Computed properties of Zn4ZrN2As2 (P4/mmm)

This crystal was built from Zn4ZrP2As2 (P4/mmm; itself a randomly generated crystal) by replacing P by N.

Method
The DFT code relaxed the cell in PBEsol, with the DFT code's soft PAW datasets, plane waves to 420 eV, Gaussian smearing of 0.1 eV. A copy was also relaxed with r2SCAN+SOC and the machine-learned potential MACE-MPA-0.

Computing times, on virtual CPUs of a shared Intel Xeon (Granite Rapids) server
Method | k-points | One run
PBEsol | 8×8×3 | 53 s on 1 CPU
r2SCAN+SOC | 8×8×3 | 1.9 min on 4 CPUs
MACE-MPA-0 | n/a | under 1 s on 1 CPU
One run is the wall time to compute the 9-atom cell from scratch, at fixed geometry with those k-points, plus any analysis of its bands, orbitals and charges, which differs between methods.

The cell's proportions changed by 26% as it relaxed. The density of states is a broadened average over interpolated bands, and can be 20% or more from the value at the Fermi level itself. The orbitals' densities at the program's own Fermi level add up to more than the PBEsol density of states. Two such values in three are over 10% too low, and some by half.

Structure
Tetragonal, P4/mmm (No. 123), with a = 3.890 Å, c = 8.983 Å
N 2h (1/2, 1/2, 0.259)
Zn 4i (0, 1/2, 0.188)
As 1b (0, 0, 1/2), 1a (0, 0, 0)
Zr 1d (1/2, 1/2, 1/2)

Properties
Formation energy (eV/atom): PBEsol gives −0.234, r2SCAN+SOC gives −0.334, MACE-MPA-0 gives −0.262
Volume per atom (Å³): PBEsol gives 15.10, r2SCAN+SOC gives 15.37, MACE-MPA-0 gives 15.45
Density of states at E_F (states/eV per atom): PBEsol gives 0.12, r2SCAN+SOC gives 0.09
Highest phonon at Γ (cm⁻¹): PBEsol gives 549, MACE-MPA-0 gives 513

It has no band gap in PBEsol, and the states at the Fermi level are mainly As p.

Stability
At 0 K, PBEsol finds it unstable against strain.